Relaxed structures from a DFT study of these cases:
- an O vacancy with 2 N in place of 2 O beside it near the interface of amorphous SiO2 on amorphous InGaZnO4 (model 2)
- an O vacancy near the interface of amorphous SiO2 on amorphous InGaZnO4 (model 2)

They can include metastable forms and reference structures, such as a clean host or a free molecule. Learned potentials proposed many of the starting structures, and made any amorphous part.

A periodic cell (Ga20In20N2O147Si35Zn20, charge +1, net moment 1 μB), relaxed in HSE06:
244
Lattice="11 0 0 0 11 0 0 0 26.7144" pbc="T T T"
O 7.01 1.427 0.097
In 8.446 5.754 0.06
O 3.557 9.028 0.099
Zn 9.053 1.109 0.156
O 7.261 3.933 0.526
Zn 10.759 3.47 0.571
O 6.774 6.891 0.716
Zn 5.908 0.126 0.874
O 6.833 9.45 0.872
O 9.79 10.491 0.915
Ga 2.578 10.489 1.057
Zn 2.737 7.551 1.214
O 9.811 7.738 1.198
O 4.267 0.004 1.748
O 9.56 2.35 1.736
Zn 2.396 2.521 1.691
O 4.035 6.227 1.681
O 1.489 9.147 1.79
O 1.042 4.042 1.992
O 9.126 5.274 2.044
O 1.665 0.815 2.115
In 8.57 9.142 2.14
Zn 10.619 0.68 2.348
Zn 10.812 6.517 2.267
In 7.944 3.414 2.527
In 5.797 6.622 2.561
O 1.572 6.808 2.948
O 3.563 3.285 2.955
In 2.909 5.208 3.131
O 6.65 1.958 3.242
O 7.544 7.617 3.384
Ga 4.582 10.245 3.425
O 9.002 10.685 3.464
O 6.816 5.05 3.642
Ga 1.697 8.581 3.616
In 0.079 3.56 3.745
Ga 8.568 5.965 3.741
O 3.59 8.725 3.684
O 6.374 10.156 3.76
Zn 4.883 2.337 3.96
Ga 7.467 0.606 4.195
Zn 1.926 0.777 4.215
O 0.175 1.598 4.183
O 10.167 6.672 4.308
O 3.866 0.602 4.447
O 9.169 3.997 4.364
O 4.474 6.22 4.407
O 0.948 9.97 4.62
O 1.642 4.553 4.995
Zn 10.127 0.085 5.084
Zn 6.908 8.672 5.054
Ga 5.779 5.142 5.315
O 8.584 1.27 5.506
O 4.692 3.59 5.549
Ga 3.769 7.666 5.454
O 1.861 7.801 5.553
In 0.455 6.233 5.922
Ga 2.867 3.513 6.033
O 6.712 6.789 6.002
O 5.013 8.999 5.965
O 8.263 9.47 6.215
O 6.073 0.977 6.27
O 2.33 1.75 6.256
In 9.016 3.141 6.36
In 4.263 0.064 6.477
O 7.111 4.32 6.525
Ga 1.092 9.487 6.489
O 9.714 5.361 6.843
O 10.97 10.987 6.877
Ga 7.999 5.906 6.967
Zn 7.756 0.252 7.145
O 4.092 6.6 7.056
Zn 6.124 2.685 7.254
O 2.675 9.957 7.31
Ga 0.807 1.53 7.37
O 10.843 3.084 7.379
Zn 5.593 7.785 7.473
O 10.868 8.399 7.59
Ga 9.027 8.764 7.693
O 3.042 3.939 7.794
O 1.254 6.087 7.908
O 8.019 2.049 7.967
Ga 3.032 5.746 8.291
O 8.12 7.152 8.345
O 4.393 0.776 8.611
Zn 10.838 4.745 8.564
Zn 3.148 2.337 8.855
O 8.277 9.956 8.889
O 5.383 8.83 9.01
O 1.456 1.452 9.109
O 5.996 3.247 9.131
In 3.546 9.827 9.209
Ga 0.642 7.77 9.255
O 8.867 4.404 9.629
Ga 8.258 2.658 9.679
O 2.418 8.079 9.738
O 10.58 6.41 9.847
Ga 8.786 6.205 9.865
O 9.749 1.571 10.092
N 3.654 5.608 10.073
Ga 5.1 4.418 10.198
Zn 9.603 10.652 10.168
In 5.355 1.465 10.38
In 6.881 9.024 10.385
Ga 0.437 2.1 10.497
O 10.957 9.204 10.509
O 3.859 2.949 10.655
O 0.843 3.89 10.876
O 3.292 10.742 11.049
O 7.959 7.231 11.118
O 7.302 2.076 11.195
Ga 3.49 7.212 11.199
O 5.911 10.707 11.334
Ga 2.634 4.317 11.392
O 8.47 9.845 11.659
In 1.421 10.137 11.742
N 6.099 4.82 11.767
O 5.235 7.991 11.791
O 0.724 1.107 11.992
Zn 10.759 4.761 12.333
In 9.618 8.228 12.343
O 2.716 5.951 12.451
O 2.706 8.514 12.463
In 7.421 0.416 12.626
In 6.591 6.61 12.744
O 10.758 6.578 12.722
In 4.343 9.831 12.688
Zn 7.051 3.464 12.786
O 2.747 3.504 13.108
Zn 1.408 7.27 13.38
O 0.277 9.206 13.435
O 6.191 1.976 13.597
In 1.324 2.037 13.738
O 10.585 3.375 13.722
O 8.335 4.571 13.697
O 8.114 7.588 13.806
O 2.191 10.93 13.877
O 8.73 0.406 14.105
O 5.548 10.617 14.146
In 3.325 5.094 14.301
O 5.205 6.287 14.392
Si 1.047 10.063 14.615
Si 9.39 3.898 14.733
Si 5.573 1.104 14.814
O 4.103 1.623 15.22
O 2.135 6.592 15.185
O 0.008 0.107 15.267
Si 8.151 7.959 15.395
Si 9.411 10.78 15.38
O 1.769 2.84 15.544
O 9.162 9.191 15.524
O 8.593 2.79 15.609
O 4.037 8.323 15.633
Si 5.283 7.3 15.69
O 6.59 8.214 15.749
O 1.537 9.07 15.773
O 10.072 4.865 15.87
O 6.491 1.247 16.133
Si 3.197 2.568 16.145
Si 2.547 7.874 16.108
O 3.997 4.074 16.174
O 8.618 6.859 16.446
Si 7.954 1.722 16.639
O 8.913 0.44 16.755
O 5.124 6.33 16.969
Si 9.5 5.704 17.131
Si 4.767 4.84 17.444
O 3.095 2.007 17.625
O 2.572 7.618 17.679
O 6.084 4.047 17.818
O 7.888 2.297 18.137
O 8.552 4.842 18.099
O 10.611 6.343 18.119
O 0.735 0.841 18.402
Si 7.476 3.771 18.601
O 3.755 4.851 18.673
Si 1.997 1.828 18.782
O 1.391 3.246 19.245
O 9.904 9.81 19.247
Si 2.611 7.981 19.25
O 3.037 9.509 19.518
Si 10.862 0.099 19.562
Si 10.885 6.626 19.702
O 1.166 7.593 19.83
O 2.905 1.147 19.934
O 3.684 7.077 20.024
O 7.333 3.829 20.191
Si 3.829 5.489 20.17
O 9.92 1.173 20.343
O 9.704 7.475 20.427
O 0.128 5.205 20.46
Si 2.58 10.686 20.534
Si 1.254 4.05 20.641
Si 9.307 9.034 20.581
O 0.983 10.59 20.628
O 5.259 5.277 20.813
O 7.715 9.098 20.925
O 2.651 4.788 21.009
Si 6.476 4.435 21.413
Si 9.401 0.624 21.783
O 0.98 2.927 21.773
O 9.833 10.017 21.816
O 7.783 0.572 21.896
O 3.217 10.612 21.985
O 5.841 3.215 22.249
Si 7.258 10.041 22.191
O 7.354 5.433 22.287
O 5.667 9.905 22.275
O 10.06 1.54 22.931
Si 4.434 10.622 23.015
Si 0.483 2.284 23.159
O 8.818 7.402 23.332
O 9.655 4.998 23.402
O 4.94 1.075 23.488
Si 8.29 5.877 23.514
Si 5.328 2.621 23.63
O 7.86 9.735 23.674
O 1.411 1.226 23.989
O 3.967 3.35 24.179
O 0.498 3.474 24.235
O 0.98 5.993 24.276
Si 8.891 8.668 24.334
O 3.909 9.857 24.323
Si 10.812 4.891 24.492
O 6.492 2.869 24.741
O 3.265 7.301 24.78
O 10.338 9.15 24.783
O 7.6 5.647 24.924
Si 4.035 8.621 25.331
Si 2.103 6.346 25.378
O 5.614 8.29 25.427
Si 1.243 1.25 25.612
Si 3.491 3.503 25.706
O 8.195 8.203 25.754
O 2.788 4.937 25.922
O 10.275 4.899 26.042
O 10.825 1.796 26.165
O 2.409 2.342 26.236
O 1.576 10.79 26.217
Si 6.395 2.897 26.356
Si 6.777 8.225 26.506
O 1.366 7.133 26.583
O 4.787 3.147 26.658
In 0.053 8.994 26.696

A periodic cell (Ga20In20N2O147Si35Zn20), relaxed in HSE06:
244
Lattice="11 0 0 0 11 0 0 0 26.7144" pbc="T T T"
Zn 9.023 0.941 0.059
O 3.61 9.059 0.08
O 7.21 3.758 0.397
Zn 10.607 3.367 0.544
O 6.812 6.814 0.66
O 6.932 9.351 0.92
O 9.843 10.394 0.87
Zn 5.918 10.983 0.907
Ga 2.599 10.539 1.052
Zn 2.848 7.591 1.252
O 10.016 7.656 1.299
O 9.428 2.191 1.598
Zn 2.193 2.661 1.648
O 4.169 6.293 1.718
O 1.552 9.178 1.778
O 4.284 10.972 1.792
O 8.994 5.147 1.896
O 0.79 4.126 1.973
Zn 0.055 6.2 2.025
O 1.649 0.874 2.07
In 8.73 9.036 2.14
Zn 10.608 0.707 2.307
In 7.892 3.329 2.428
In 5.93 6.687 2.572
O 3.513 3.363 2.766
O 1.707 6.828 2.912
O 6.601 1.858 3.127
In 3.086 5.295 3.241
O 7.724 7.558 3.429
O 9.063 10.669 3.405
Ga 4.574 10.267 3.501
O 6.811 5.058 3.62
Ga 8.656 5.824 3.632
Ga 1.684 8.589 3.596
Zn 4.824 2.372 3.773
O 3.556 8.782 3.76
O 6.373 10.096 3.788
In 0.073 3.726 3.92
Ga 7.51 0.536 4.045
O 0.162 1.682 4.137
O 10.426 6.092 4.121
Zn 1.904 0.815 4.153
O 9.019 3.835 4.255
O 3.864 0.673 4.447
O 4.546 6.364 4.456
O 0.94 10.006 4.591
O 1.766 4.583 5.009
Zn 10.111 0.152 5.08
Zn 6.915 8.661 5.124
O 4.656 3.693 5.249
Ga 5.809 5.18 5.28
O 8.432 1.17 5.499
Ga 3.748 7.771 5.502
O 1.801 7.835 5.561
Ga 2.979 3.532 6.017
In 0.51 6.21 5.973
O 4.994 9.11 6.016
O 6.656 6.853 6.096
In 8.8 3.1 6.238
O 8.324 9.467 6.168
O 2.376 1.79 6.269
In 4.197 0.217 6.545
O 7.041 4.377 6.541
Ga 1.1 9.534 6.478
O 5.95 1.206 6.593
O 9.644 5.463 6.736
O 10.978 0.039 6.848
O 10.762 3.096 6.937
Ga 7.945 5.96 7.05
O 3.946 6.745 7.117
Zn 7.638 0.328 7.228
Ga 0.781 1.616 7.272
O 2.657 10.03 7.342
Zn 5.51 7.839 7.523
Zn 6.095 2.869 7.612
O 10.92 8.432 7.611
O 3.433 3.938 7.731
Ga 9.066 8.83 7.675
O 1.194 5.756 7.918
O 8.029 2.196 8.02
Zn 10.727 4.532 8.317
Ga 3.025 5.694 8.324
O 8.214 7.231 8.392
O 4.341 0.818 8.789
O 8.311 10.085 8.813
Zn 3.163 2.413 8.903
O 1.304 1.931 9.011
O 5.438 8.914 9.045
O 6.369 3.876 9.313
In 3.564 9.857 9.255
Ga 0.638 8.299 9.402
O 9.171 4.588 9.588
Ga 8.101 2.923 9.737
O 2.459 8.107 9.689
Ga 8.95 6.374 9.921
Zn 9.674 10.856 10.035
N 3.643 5.585 10.092
O 0.432 10.011 10.086
O 9.606 1.805 10.248
O 10.418 7.359 10.364
In 6.978 9.016 10.391
Ga 0.325 2.318 10.531
Ga 5.149 4.482 10.541
O 3.914 2.959 10.653
In 5.102 1.259 10.781
O 0.768 4.079 10.946
O 7.117 2.099 11.162
Ga 3.436 7.217 11.167
O 7.846 7.159 11.176
O 3.489 10.811 11.173
Ga 2.579 4.399 11.373
O 8.69 9.845 11.511
O 6.074 10.557 11.533
O 5.164 7.9 11.772
In 1.509 10.378 11.843
O 0.825 1.332 11.953
N 5.493 4.799 12.386
O 2.585 6.05 12.384
In 9.568 8.156 12.445
O 2.634 8.611 12.437
In 7.692 0.507 12.487
Zn 10.846 4.803 12.547
In 6.556 6.529 12.808
In 4.446 9.639 12.764
Zn 6.715 3.473 13.054
O 2.678 3.607 13.083
O 10.688 6.565 13.079
O 0.167 9.348 13.313
Zn 1.428 7.282 13.437
O 6.199 1.703 13.551
O 10.471 3.299 13.736
In 1.329 2.156 13.784
O 2.002 0.054 13.945
O 8.173 4.459 13.852
O 8.018 7.618 13.89
In 3.773 5.181 13.958
O 8.496 10.936 14.199
O 5.202 10.485 14.4
O 5.291 6.589 14.549
Si 0.9 10.079 14.602
Si 5.455 1 14.823
Si 9.293 3.764 14.787
O 4.078 1.816 15.092
O 2.396 6.578 15.06
O 10.85 0.007 15.392
Si 8.122 7.861 15.505
Si 9.296 10.551 15.504
O 8.588 2.537 15.591
O 1.698 2.856 15.63
O 1.475 8.956 15.591
O 9.28 8.947 15.731
O 10.012 4.679 15.942
Si 5.3 7.485 15.903
O 4.034 8.477 15.904
Si 2.546 7.842 16.048
O 6.655 8.334 16.012
Si 3.187 2.691 16.105
O 3.977 4.187 16.145
O 6.349 1.206 16.155
O 8.467 6.614 16.445
Si 7.836 1.572 16.653
O 8.697 0.229 16.83
O 5.094 6.428 17.114
Si 9.464 5.578 17.164
Si 4.824 4.873 17.39
O 6.219 4.108 17.505
O 3.171 2.039 17.569
O 2.334 7.519 17.602
O 7.799 2.209 18.13
O 10.568 6.328 18.088
O 8.646 4.706 18.24
O 0.785 0.834 18.368
Si 7.423 3.715 18.513
Si 2.074 1.811 18.716
O 4.005 4.701 18.756
Si 2.534 7.923 19.141
O 1.462 3.218 19.213
O 9.964 9.788 19.227
O 2.954 9.463 19.356
Si 10.903 0.099 19.525
Si 10.862 6.577 19.671
O 3.681 7.058 19.848
O 2.978 1.086 19.855
O 1.15 7.527 19.854
O 7.02 3.794 20.051
Si 3.87 5.501 20.16
O 9.933 1.155 20.301
O 0.106 5.142 20.408
O 9.7 7.446 20.407
Si 2.608 10.626 20.429
Si 1.278 4.034 20.592
Si 9.351 9.017 20.555
O 1.016 10.617 20.613
O 7.764 9.089 20.919
O 2.64 4.83 20.954
O 5.207 5.442 21.023
Si 6.41 4.449 21.377
O 1.037 2.912 21.739
Si 9.439 0.608 21.751
O 9.88 10.004 21.79
O 3.295 10.427 21.847
O 7.825 0.546 21.913
O 7.512 5.316 22.132
O 5.78 3.229 22.214
Si 7.333 10.005 22.212
O 5.75 9.83 22.325
O 10.098 1.541 22.885
Si 4.447 10.529 22.94
Si 0.53 2.263 23.117
O 4.849 1.032 23.338
O 8.831 7.359 23.28
O 9.755 4.998 23.362
Si 8.349 5.813 23.406
Si 5.265 2.559 23.552
O 7.968 9.703 23.689
O 1.431 1.179 23.947
O 3.922 3.282 24.149
O 0.558 3.442 24.209
O 1.062 5.949 24.335
Si 8.965 8.587 24.323
O 3.907 9.79 24.26
Si 10.875 4.858 24.483
O 6.452 2.72 24.65
O 7.569 5.547 24.764
O 3.355 7.247 24.84
O 10.427 9.012 24.779
Si 4.092 8.611 25.328
Si 2.196 6.284 25.433
O 5.687 8.342 25.432
Si 1.219 1.202 25.568
Si 3.482 3.408 25.688
O 8.268 8.103 25.741
O 10.26 4.841 26.001
O 2.88 4.877 25.964
O 10.775 1.715 26.078
O 2.33 2.329 26.212
O 1.602 10.765 26.195
Si 6.357 2.693 26.259
Si 6.854 8.177 26.499
O 4.764 2.941 26.596
In 8.331 5.548 26.636
O 6.975 1.23 26.694
O 1.463 7.05 26.652
In 0.136 8.911 26.709

A periodic cell (Ga20In20N2O147Si35Zn20), relaxed in HSE06:
244
Lattice="11 0 0 0 11 0 0 0 26.7144" pbc="T T T"
In 0.031 8.95 0.036
O 6.988 1.377 0.085
In 8.42 5.704 0.098
O 3.522 9.005 0.105
Zn 9.045 1.044 0.166
O 7.239 3.88 0.544
Zn 10.717 3.427 0.602
O 6.759 6.862 0.738
O 6.82 9.418 0.918
Zn 5.923 0.116 0.978
O 9.775 10.442 0.964
Ga 2.557 10.465 1.081
Zn 2.724 7.521 1.243
O 9.779 7.685 1.233
O 9.52 2.281 1.726
Zn 2.354 2.493 1.711
O 4.024 6.198 1.712
O 1.472 9.114 1.816
O 4.253 10.937 1.789
O 1.001 3.997 2.019
O 1.653 0.782 2.137
O 9.098 5.197 2.059
In 8.537 9.081 2.209
Zn 10.78 6.45 2.301
Zn 10.582 0.636 2.389
In 7.909 3.309 2.553
In 5.791 6.55 2.592
O 3.553 3.258 2.945
O 1.555 6.769 2.945
In 2.893 5.177 3.169
O 6.607 1.842 3.259
O 7.529 7.508 3.438
Ga 4.55 10.149 3.455
O 8.933 10.604 3.532
O 6.781 4.95 3.649
Ga 1.652 8.524 3.654
O 3.536 8.652 3.748
In 0.074 3.522 3.8
Ga 8.556 5.849 3.782
O 6.338 10.022 3.778
Zn 4.83 2.257 3.953
O 0.142 1.54 4.172
Ga 7.35 0.512 4.34
Zn 1.898 0.721 4.281
O 10.171 6.556 4.308
O 9.135 3.904 4.362
O 3.845 0.516 4.476
O 4.442 6.143 4.455
O 0.903 9.897 4.669
O 1.621 4.519 5.021
Zn 10.129 0.004 5.097
Zn 6.873 8.543 5.109
Ga 5.767 5.039 5.328
O 8.609 1.167 5.538
Ga 3.723 7.586 5.518
O 4.667 3.495 5.566
O 1.797 7.721 5.603
In 0.408 6.177 5.998
O 5.004 8.889 6.009
O 6.136 0.805 6.134
Ga 2.838 3.468 6.064
O 6.657 6.638 6.071
O 2.282 1.709 6.214
O 8.217 9.275 6.313
In 9.007 3.03 6.373
O 7.123 4.166 6.496
In 4.288 10.935 6.487
Ga 1.026 9.39 6.57
O 9.676 5.302 6.816
O 10.962 10.92 6.923
Ga 7.942 5.748 7.067
O 3.998 6.57 7.127
Zn 7.819 0.081 7.183
Zn 6.123 2.521 7.17
O 2.65 9.862 7.305
Ga 0.822 1.468 7.398
O 10.824 3 7.363
Zn 5.565 7.671 7.556
O 10.785 8.279 7.696
O 2.945 3.928 7.811
Ga 8.922 8.541 7.826
O 7.969 1.872 7.972
O 1.153 6.024 8.056
Ga 2.968 5.715 8.389
O 4.397 0.695 8.531
O 7.981 6.946 8.468
Zn 10.704 4.692 8.594
Zn 3.254 2.363 8.881
O 5.78 3.149 8.948
O 8.248 9.848 8.943
O 1.56 1.429 9.1
O 5.347 8.782 9.05
In 3.489 9.738 9.21
O 8.898 4.24 9.396
Ga 0.525 7.575 9.387
Ga 8.408 2.495 9.622
O 2.35 7.962 9.761
O 9.893 1.466 10.029
Ga 5.278 4.468 10.132
N 3.739 5.575 10.115
Ga 8.351 5.888 10.13
O 10.37 6.235 10.066
Zn 9.598 10.569 10.184
In 5.407 1.439 10.276
Ga 0.552 2.062 10.494
In 6.827 9.021 10.482
O 10.945 9.132 10.579
O 3.984 2.947 10.723
O 0.98 3.853 10.827
O 3.259 10.714 10.999
O 7.356 2.042 11.08
N 6.731 5.066 11.165
Ga 3.539 7.208 11.223
O 8.061 7.418 11.163
O 5.878 10.743 11.347
Ga 2.767 4.283 11.407
O 8.476 9.957 11.723
In 1.43 10.126 11.757
Zn 10.886 5.08 11.91
O 5.265 8.003 11.853
O 0.782 1.142 12.049
Zn 7.14 3.601 12.449
O 2.7 5.959 12.44
In 9.63 8.296 12.351
O 2.744 8.507 12.451
In 7.411 0.496 12.642
In 6.717 6.546 12.713
In 4.307 9.918 12.745
O 10.772 6.677 12.84
O 2.769 3.541 13.163
Zn 1.436 7.341 13.408
O 6.212 2.228 13.49
O 0.338 9.28 13.468
O 10.516 3.709 13.554
O 8.162 4.82 13.623
In 1.122 2.292 13.709
O 8.143 7.672 13.841
O 2.415 10.829 13.841
O 8.908 0.79 13.945
O 5.661 10.832 14.075
In 3.348 5.184 14.284
O 5.25 6.325 14.353
Si 9.33 4.218 14.577
Si 1.182 10.133 14.594
Si 5.637 1.341 14.72
O 0.149 0.268 15.128
Si 9.516 0.063 15.209
O 4.153 1.749 15.195
O 2.162 6.668 15.21
O 9.058 9.524 15.331
Si 8.176 8.188 15.37
O 8.627 3.076 15.491
O 1.705 2.823 15.557
Si 5.317 7.345 15.645
O 4.07 8.376 15.599
O 9.968 5.181 15.75
O 6.601 8.285 15.759
O 1.568 9.166 15.829
O 6.594 1.473 16.021
Si 3.166 2.616 16.103
Si 2.583 7.954 16.116
O 3.914 4.152 16.173
Si 8.055 1.979 16.508
O 8.81 7.302 16.541
O 9.072 0.739 16.602
O 5.138 6.367 16.925
Si 9.463 5.941 17.083
Si 4.713 4.903 17.426
O 3.09 2.047 17.59
O 2.642 7.681 17.688
O 5.989 4.063 17.85
O 8.004 2.529 18.023
O 8.358 5.138 17.95
O 10.627 6.314 18.147
O 0.748 0.865 18.401
Si 7.456 3.943 18.527
O 3.703 4.958 18.66
Si 2.013 1.855 18.762
O 9.928 9.829 19.248
O 1.405 3.264 19.255
Si 2.637 8.014 19.262
O 3.051 9.543 19.537
Si 10.875 0.128 19.56
Si 10.909 6.633 19.712
O 1.187 7.608 19.817
O 2.931 1.176 19.911
O 7.382 3.947 20.135
O 3.693 7.121 20.079
Si 3.827 5.527 20.178
O 9.914 1.189 20.337
O 9.734 7.492 20.438
O 0.152 5.222 20.491
Si 2.596 10.73 20.538
Si 9.33 9.048 20.58
O 0.998 10.642 20.638
Si 1.273 4.06 20.656
O 5.261 5.277 20.797
O 7.737 9.101 20.924
O 2.669 4.798 21.024
Si 6.501 4.46 21.388
Si 9.404 0.634 21.779
O 0.999 2.93 21.783
O 9.85 10.033 21.815
O 7.787 0.569 21.9
O 3.238 10.655 21.988
O 5.89 3.218 22.226
Si 7.272 10.034 22.196
O 7.346 5.452 22.302
O 5.68 9.888 22.279
O 10.058 1.555 22.924
Si 4.455 10.621 23.019
Si 0.489 2.281 23.164
O 9.639 4.974 23.427
O 8.826 7.389 23.366
O 4.983 1.072 23.473
Si 8.283 5.868 23.541
Si 5.36 2.624 23.611
O 7.877 9.728 23.677
O 1.401 1.208 23.991
O 3.987 3.335 24.16
O 0.502 3.465 24.244
O 0.958 5.981 24.295
O 3.923 9.851 24.323
Si 8.886 8.656 24.368
Si 10.798 4.871 24.517
O 6.511 2.861 24.736
O 3.244 7.302 24.775
O 10.33 9.135 24.829
O 7.59 5.638 24.949
Si 4.02 8.614 25.342
Si 2.097 6.332 25.384
O 5.595 8.272 25.461
Si 1.231 1.229 25.618
Si 3.489 3.477 25.688
O 8.17 8.204 25.774
O 2.802 4.922 25.898
O 10.258 4.864 26.062
O 10.806 1.766 26.161
O 2.394 2.332 26.223
O 1.571 10.776 26.23
Si 6.388 2.853 26.352
Si 6.761 8.205 26.541
O 4.779 3.106 26.639
O 1.363 7.1 26.6

A periodic cell (Ga20In20N2O147Si35Zn20, charge +3, net moment 1 μB), relaxed in HSE06:
244
Lattice="11 0 0 0 11 0 0 0 26.7144" pbc="T T T"
In 0.021 9.131 0.093
O 3.642 9.181 0.145
Zn 9.006 1.144 0.21
O 6.999 1.345 0.214
O 1.389 6.919 0.163
O 7.252 3.842 0.505
Zn 10.716 3.453 0.573
O 6.632 6.832 0.675
O 6.871 9.413 0.868
O 9.759 10.577 1.002
Ga 2.585 10.605 1.134
Zn 5.945 0.066 1.163
Zn 2.867 7.755 1.206
O 9.927 7.875 1.367
Zn 2.389 2.597 1.694
Zn 0.006 6.307 1.681
O 9.567 2.434 1.826
O 3.878 6.311 1.823
O 1.54 9.162 1.798
O 4.222 0.086 1.9
O 0.952 4.243 1.991
O 1.62 0.907 2.148
O 9.069 5.364 2.066
In 8.56 9.205 2.205
Zn 10.554 0.717 2.453
In 7.875 3.42 2.565
In 5.728 6.643 2.552
O 3.467 3.37 3.014
In 2.732 5.292 3.223
O 7.512 7.625 3.334
O 6.591 2.017 3.358
O 1.039 6.816 3.408
O 8.917 10.761 3.545
O 6.711 5.07 3.585
Ga 1.585 8.643 3.621
O 3.491 8.7 3.65
Ga 4.515 10.243 3.572
O 6.343 10.2 3.587
In 10.987 3.532 3.707
Ga 8.477 5.981 3.759
Zn 4.765 2.335 3.969
O 0.14 1.61 4.223
Zn 1.911 0.857 4.284
Ga 7.331 0.637 4.389
O 9.131 4.064 4.397
O 4.284 6.189 4.535
O 3.814 0.6 4.6
O 0.886 10.021 4.64
Zn 6.912 8.716 4.925
O 1.548 4.59 4.996
Zn 10.069 0.103 5.143
Ga 5.726 5.154 5.268
O 9.324 6.53 5.382
Ga 3.768 7.776 5.441
O 8.597 1.309 5.637
O 4.63 3.61 5.641
In 0.426 6.414 5.559
O 1.874 7.931 5.675
O 5.036 9.112 5.772
O 6.542 6.809 5.899
O 6.164 0.901 6.052
Ga 2.802 3.656 6.101
O 8.168 9.608 6.116
O 2.277 1.921 6.252
In 8.815 3.174 6.411
O 7.052 4.365 6.421
Ga 1.102 9.565 6.53
In 4.363 0.044 6.658
Ga 8.02 6.096 6.778
O 10.983 0.035 6.923
Zn 5.954 2.654 7.035
Zn 7.714 0.335 7.252
Ga 0.836 1.57 7.342
O 10.686 3.014 7.287
O 3.999 7.161 7.269
Zn 5.821 8.078 7.368
O 2.668 10.035 7.444
O 10.741 8.454 7.469
O 0.873 6.088 7.597
Ga 8.935 8.878 7.571
O 2.893 4.334 7.852
O 9.068 5.174 8.014
Ga 2.684 6.17 8.045
O 7.731 2.234 8.134
O 4.672 1.652 8.244
O 7.736 7.499 8.178
Zn 10.969 4.587 8.254
O 5.453 9.9 8.477
O 8.284 10.065 8.862
O 1.556 1.715 9.047
Zn 3.234 2.726 8.96
N 6.259 4.947 9.134
N 5.201 5.201 9.108
Ga 0.43 7.862 9.125
In 3.576 9.036 9.064
O 2.222 7.416 9.395
Ga 8.735 5.845 9.72
In 5.358 0.622 9.923
Ga 8.278 2.589 9.853
O 4.967 7.685 9.983
O 10.218 6.902 10.078
In 6.931 8.635 10.121
O 0.342 9.508 10.079
Zn 9.672 10.523 10.138
O 9.714 1.474 10.238
Ga 0.442 2.071 10.438
O 9.02 4.169 10.554
O 3.572 10.53 10.728
O 6.701 2.18 10.817
O 4.036 3.181 10.782
O 0.953 3.848 10.805
O 7.733 6.771 10.995
O 6.133 10.267 11.337
Ga 4.157 7.19 11.546
In 1.627 10.166 11.518
Ga 2.627 4.051 11.577
O 8.709 9.376 11.553
Ga 5.673 3.472 11.76
O 0.928 1.113 11.915
Zn 10.421 4.502 11.973
In 9.675 7.645 12.096
O 3.188 5.736 12.173
O 2.832 8.379 12.183
O 10.924 6.179 12.719
O 5.51 7.85 12.651
In 4.389 9.742 12.727
In 6.761 5.906 12.775
In 7.459 10.262 12.907
Zn 1.531 7.107 13.068
O 0.4 8.95 13.142
O 2.705 3.409 13.296
O 5.931 2.353 13.533
Zn 7.846 2.583 13.533
O 8.409 4.464 13.613
O 10.658 3.364 13.703
O 8.237 7.226 13.74
O 2.322 10.686 13.655
O 8.643 0.752 13.771
In 1.256 1.933 13.764
O 5.684 10.776 14.052
In 3.444 5.016 14.309
Si 1.091 9.841 14.313
O 5.327 5.905 14.521
Si 5.562 1.279 14.717
Si 9.586 4.059 14.703
O 8.673 9.46 14.833
O 10.971 10.96 14.782
O 2.18 6.535 14.965
Si 9.368 10.938 15.009
Si 8.186 7.914 15.195
O 4.091 1.514 15.292
O 8.741 2.888 15.504
O 4.096 8.162 15.492
O 1.547 8.992 15.589
O 1.636 2.43 15.66
Si 5.31 7.091 15.655
O 6.656 7.952 15.695
O 10.114 5.06 15.839
O 6.634 1.447 15.923
Si 2.565 7.792 15.949
Si 3.108 2.41 16.215
O 3.804 3.968 16.219
O 9.051 7.302 16.388
O 9.013 0.514 16.458
Si 8.078 1.832 16.551
O 5.007 6.236 17
Si 9.518 5.914 17.1
Si 4.691 4.715 17.436
O 2.508 7.567 17.524
O 6.046 3.898 17.62
O 3.107 1.93 17.72
O 8.312 5.102 17.806
O 8.081 2.447 18.018
O 10.588 6.277 18.222
Si 7.448 3.886 18.438
O 0.71 0.835 18.467
O 3.832 4.673 18.766
Si 1.992 1.787 18.875
Si 2.627 7.928 19.107
O 1.423 3.223 19.33
O 9.845 9.818 19.306
O 3.025 9.468 19.363
Si 10.858 0.064 19.627
Si 10.919 6.604 19.784
O 3.743 7.033 19.826
O 1.23 7.527 19.785
O 2.879 1.074 20.02
O 7.268 3.941 20.019
Si 3.859 5.475 20.184
O 9.963 1.158 20.438
O 0.132 5.184 20.539
O 9.782 7.485 20.52
Si 2.587 10.558 20.491
O 0.992 10.448 20.612
Si 1.282 4.054 20.714
Si 9.334 9.028 20.673
O 5.252 5.331 20.923
O 2.656 4.848 21.046
O 7.753 9.054 21.04
Si 6.52 4.467 21.367
Si 9.424 0.617 21.876
O 1.021 2.952 21.865
O 9.874 10.016 21.899
O 3.263 10.361 21.909
O 7.808 0.534 22
O 7.512 5.43 22.152
O 5.969 3.241 22.261
Si 7.301 9.996 22.306
O 5.718 9.821 22.393
O 10.064 1.573 23.005
Si 4.428 10.567 22.978
Si 0.489 2.311 23.234
O 4.862 1.085 23.281
O 9.71 4.983 23.44
O 8.868 7.368 23.377
Si 8.326 5.84 23.472
Si 5.359 2.576 23.58
O 7.912 9.695 23.79
O 1.405 1.225 24.045
O 4.019 3.317 24.183
O 0.525 3.49 24.335
O 3.872 9.904 24.335
Si 8.924 8.596 24.418
O 0.984 6.021 24.451
Si 10.821 4.906 24.571
O 6.486 2.667 24.758
O 7.531 5.542 24.817
O 10.359 9.091 24.891
O 3.195 7.369 24.997
O 5.618 8.335 25.411
Si 4.044 8.703 25.37
Si 2.123 6.296 25.556
Si 1.222 1.256 25.661
Si 3.528 3.447 25.705
O 8.206 8.04 25.809
O 2.877 4.895 25.961
O 10.214 4.932 26.11
O 10.796 1.797 26.209
O 2.399 2.338 26.269
O 1.545 10.8 26.291
Si 6.381 2.765 26.369
Si 6.761 8.202 26.511
O 4.791 3.06 26.681
In 8.269 5.651 26.711
